Relaxed surfaces of Al2GaLiO5 (Ima2)

Miller indices refer to the conventional cell with roughly a = 14.1 Å, b = 4.8 Å, c = 5.5 Å. A slab's termination, or an adsorbate's site, needn't be the most stable one. Unless it was free, the lattice is the bulk crystal's, which may come from another functional.

A (001) slab (16 Al, 8 Ga, 8 Li and 40 O atoms), relaxed in r2SCAN with the first 36 atoms held:
72
Lattice="4.7737 0 0 0 14.1257 0 0 0 23.9172" pbc="T T F"
O 3.281 1.802 9.811
O 3.281 5.261 9.811
O 1.493 8.865 9.811
O 1.493 12.324 9.811
Ga 2.387 0 10.14
Ga 2.387 7.063 10.14
Li 2.224 3.531 10.215
Li 2.55 10.594 10.215
Al 4.624 1.906 10.937
O 0.493 3.531 10.921
Al 4.624 5.157 10.937
Al 0.15 8.969 10.937
O 4.281 10.594 10.921
Al 0.15 12.22 10.937
O 1.106 0.74 11.326
O 1.106 6.323 11.326
O 3.667 7.803 11.326
O 3.667 13.386 11.326
O 3.879 1.802 12.592
O 3.879 5.261 12.592
O 0.894 8.865 12.592
O 0.894 12.324 12.592
Ga 0 0 12.921
Ga 0 7.063 12.921
Li 0.163 3.531 12.996
Li 4.61 10.594 12.996
Al 2.537 1.906 13.718
O 1.894 3.531 13.701
Al 2.537 5.157 13.718
Al 2.237 8.969 13.718
O 2.88 10.594 13.701
Al 2.237 12.22 13.718
O 1.28 0.74 14.106
O 1.28 6.323 14.106
O 3.493 7.803 14.106
O 3.493 13.386 14.106
O 3.942 1.566 6.997
Li 0.153 3.531 7.031
O 3.942 5.497 6.997
O 0.831 8.629 6.997
Li 4.62 10.594 7.031
O 0.831 12.56 6.997
Ga 0 0 7.563
Ga 0 7.063 7.563
O 1.998 3.531 7.926
O 2.776 10.594 7.926
Al 2.644 1.912 8.108
Al 2.644 5.151 8.108
Al 2.13 8.975 8.108
Al 2.13 12.214 8.108
O 1.335 0.814 8.564
O 1.335 6.249 8.564
O 3.438 7.876 8.564
O 3.438 13.312 8.564
O 3.342 1.731 15.333
O 3.342 5.332 15.333
O 1.432 8.794 15.333
O 1.432 12.395 15.333
Al 0.27 1.835 15.725
Al 0.27 5.228 15.725
Al 4.504 8.898 15.725
Al 4.504 12.291 15.725
O 0.58 3.531 15.899
O 4.194 10.594 15.899
Ga 2.387 0 16.1
Ga 2.387 7.063 16.1
Li 2.521 3.531 16.184
Li 2.253 10.594 16.184
O 1.11 0.936 16.881
O 1.11 6.127 16.881
O 3.663 7.999 16.881
O 3.663 13.19 16.881

A (110) slab (24 Al, 12 Ga, 12 Li and 60 O atoms), relaxed in r2SCAN with the first 42 atoms held:
108
Lattice="5.5616 0 0 0 14.9105 0 0 0 27.6273" pbc="T T F"
O 5.442 7.156 11.282
O 2.661 14.611 11.282
Ga 0.21 5.163 11.552
Ga 2.991 12.618 11.552
O 5.442 3.169 11.823
O 2.661 10.625 11.823
Al 3.788 7.017 12.02
Al 1.007 14.472 12.02
O 2.661 2.978 12.39
O 5.442 10.433 12.39
Li 3.066 1.001 12.838
O 4.176 5.51 12.838
Li 0.285 8.456 12.838
O 1.395 12.965 12.838
O 1.395 5.454 13.002
O 4.176 12.909 13.002
O 0.99 0.895 13.15
Al 1.007 2.641 13.061
O 3.771 8.351 13.15
Al 3.788 10.096 13.061
Ga 2.991 4.399 13.814
Ga 0.21 11.854 13.814
O 3.771 0.447 14.477
O 0.99 7.902 14.477
O 1.395 3.343 14.625
Al 1.007 6.156 14.566
O 4.176 10.798 14.625
Al 3.788 13.611 14.566
Li 0.285 0.341 14.79
O 4.176 3.288 14.79
Li 3.066 7.796 14.79
O 1.395 10.743 14.79
O 2.661 5.819 15.238
O 5.442 13.275 15.238
Al 3.788 1.781 15.607
Al 1.007 9.236 15.607
O 5.442 5.628 15.805
O 2.661 13.083 15.805
Ga 0.21 3.634 16.075
Ga 2.991 11.09 16.075
O 5.442 1.641 16.345
O 2.661 9.096 16.345
Li 1.214 11.054 6.687
O 0.13 4.723 7.12
O 2.549 11.951 7.511
O 5.443 11.819 7.642
O 2.729 3.753 7.759
Li 3.832 2.202 8.088
Al 1.03 3.632 8.124
Ga 0.254 6.15 8.135
O 4.086 0.149 8.376
O 4.029 6.645 8.369
Al 3.932 11.454 8.418
O 1.367 7.568 8.482
Ga 1.227 12.684 8.531
O 1.482 14.55 8.61
O 0.237 2.254 8.74
O 3.634 9.647 8.667
Ga 3.119 5.064 8.926
Al 3.119 8.064 8.855
Al 0.034 0.5 9.052
Al 2.881 0.24 9.602
O 1.217 5.041 9.604
O 2.943 2.012 9.946
O 0.548 9.571 10.087
O 4.051 12.051 10.082
Al 1.005 7.967 10.226
O 4.129 4.649 10.349
O 1.334 12.365 10.345
Li 4.149 10.183 10.448
Li 1.04 2.171 10.533
O 2.724 7.597 10.644
O 0.051 0.402 10.786
Al 3.806 3.045 11.052
Al 1.031 10.849 11.107
Al 3.812 5.404 16.52
Al 1.025 13.208 16.575
O 2.832 0.94 16.841
O 5.505 8.656 16.984
Li 3.821 14.082 17.094
Li 1.368 6.07 17.18
O 4.114 3.888 17.283
O 1.348 11.604 17.279
Al 3.785 8.285 17.401
O 1.27 4.202 17.545
O 3.328 6.681 17.54
O 0.162 14.241 17.682
Al 0.1 1.102 18.026
O 3.998 11.212 18.023
Al 2.815 0.842 18.575
Ga 0.338 11.189 18.701
Al 0.339 8.189 18.772
O 3.018 13.998 18.887
O 4.263 1.702 19.018
O 0.853 6.605 18.96
Ga 4.008 3.568 19.097
O 4.148 8.684 19.146
Al 1.151 4.798 19.21
O 1.305 1.193 19.251
O 1.248 9.608 19.258
Ga 3.035 10.102 19.492
Al 3.811 12.621 19.503
Li 1.051 14.05 19.54
O 5.51 12.5 19.868
O 2.663 4.433 19.985
O 5.33 4.302 20.117
O 2.911 11.529 20.507
Li 3.995 5.199 20.94

A (011) slab (12 Al, 6 Ga, 6 Li and 30 O atoms), relaxed in r2SCAN with the first 18 atoms held:
54
Lattice="7.3294 0 0 -3.6647 7.0628 0 0 0 23.6474" pbc="T T F"
O 3.889 0.74 10.652
O 3.889 6.323 10.652
O 3.182 3.531 10.854
Al -0.693 1.906 11.125
Al -0.693 5.157 11.125
Al 2.776 1.906 11.353
Al 2.776 5.157 11.353
O 1.047 1.802 11.638
O -1.124 3.531 11.602
O 1.047 5.261 11.638
O 6.113 0.74 12.331
O -1.217 6.323 12.331
Ga 0.715 0 12.531
Ga 4.379 0 12.531
Li 4.543 3.531 12.456
Li 0.665 3.531 12.704
O 3.547 1.802 12.995
O 3.547 5.261 12.995
O 2.502 3.531 7.068
O 6.626 0.206 7.221
O -0.703 6.856 7.221
Al 2.721 1.726 7.419
Al 2.721 5.336 7.419
O -0.806 3.531 7.454
Al 6.074 1.848 7.786
Al -1.256 5.215 7.786
O 4.342 1.756 8.077
O 4.342 5.307 8.077
Li 0.98 3.531 8.353
O 1.563 1.522 8.688
O 1.563 5.54 8.688
Ga 0.432 0.076 8.971
Ga 0.432 6.987 8.971
Li 4.056 3.531 9.113
O 6.466 1.489 9.474
O -0.863 5.574 9.474
O 0.792 0.812 14.206
O 0.792 6.251 14.206
O -0.206 3.531 14.337
Al 3.558 1.904 14.78
Al 3.558 5.159 14.78
Al -0.324 1.952 15.009
Al -0.324 5.111 15.009
O 3.199 3.531 15.335
O 5.277 1.702 15.388
O -2.053 5.361 15.388
Ga 1.268 0.206 15.967
O 3.077 0.684 15.979
O 3.077 6.379 15.979
Ga 1.268 6.857 15.967
Li 4.978 3.531 16.253
O 0.556 1.843 16.543
O 0.556 5.22 16.543
Li 1.472 3.531 16.571

A (211) slab (16 Al, 8 Ga, 8 Li and 40 O atoms), relaxed in r2SCAN with the first 28 atoms held:
72
Lattice="7.3294 0 0 -0.5555 7.9376 0 0 0 26.7936" pbc="T T F"
O 1.893 5.655 11.196
Al 6.637 0.622 11.33
O 6.656 4.407 11.302
Al 2.776 0.518 11.533
O 1.047 0.296 11.739
Ga 0.159 6.222 11.711
Ga 3.824 6.222 11.711
O 3.182 2.192 11.831
O 5.557 6.972 11.871
O 6.205 1.851 12.496
Al 6.637 3.515 12.813
O 3.889 4.768 12.925
O 2.992 7.614 12.946
Al 2.776 3.411 13.016
Li 4.543 1.461 13.256
O 1.047 3.373 13.317
Li 0.665 1.348 13.476
O 0.225 6.085 13.6
O 6.113 4.002 14.419
O 3.547 2.754 14.525
Al 2.972 6.907 14.553
Al 6.441 6.803 14.756
Ga 0.715 4.569 14.934
Ga 4.379 4.569 14.934
O 4.712 6.58 14.962
O 0.073 0.539 15.054
O 2.448 5.319 15.094
O 3.096 0.198 15.719
O 0.381 2.215 7.34
Li 0.279 4.062 7.648
O 5.79 0.2 7.762
O 3.881 1.876 8.148
Al 5.962 2.002 8.134
Al 2.002 2.125 8.114
O 2.702 6.224 8.13
Ga 3.33 7.881 8.524
O 6.035 3.71 8.619
Ga -0.455 7.859 8.634
O 1.828 0.506 8.758
O 1.868 3.607 9.108
Al 2.469 5.23 9.515
O 6.884 6.28 9.537
O 6.696 1.383 9.778
Al 5.8 4.932 9.798
Li 3.737 2.935 10.088
Li 0.27 3.097 10.074
O 4.12 4.978 10.194
O 3.445 7.843 10.421
Al 3.597 1.869 16.047
O 0.802 3.046 16.03
Al 6.923 1.758 16.185
O -0.108 5.972 16.225
Li 0.861 7.795 16.334
O 5.26 1.643 16.495
Li 4.355 7.649 16.671
O 4.352 4.379 16.847
O 0.413 1.164 17.701
O 2.948 2.077 17.73
Ga 1.301 2.987 17.843
Al -0.008 5.359 17.906
O 1.705 4.839 18.085
Al 3.397 5.32 18.051
O 6.86 3.704 18.345
O 3.562 7.082 18.297
Ga 5.086 3.203 18.6
Al 3.576 0.743 18.944
O 6.725 6.591 19.001
Al 0.638 0.204 19.105
O 5.016 1.585 19.429
O 4.275 4.632 19.409
Li 5.005 6.284 19.728
O 2.097 0.551 19.853
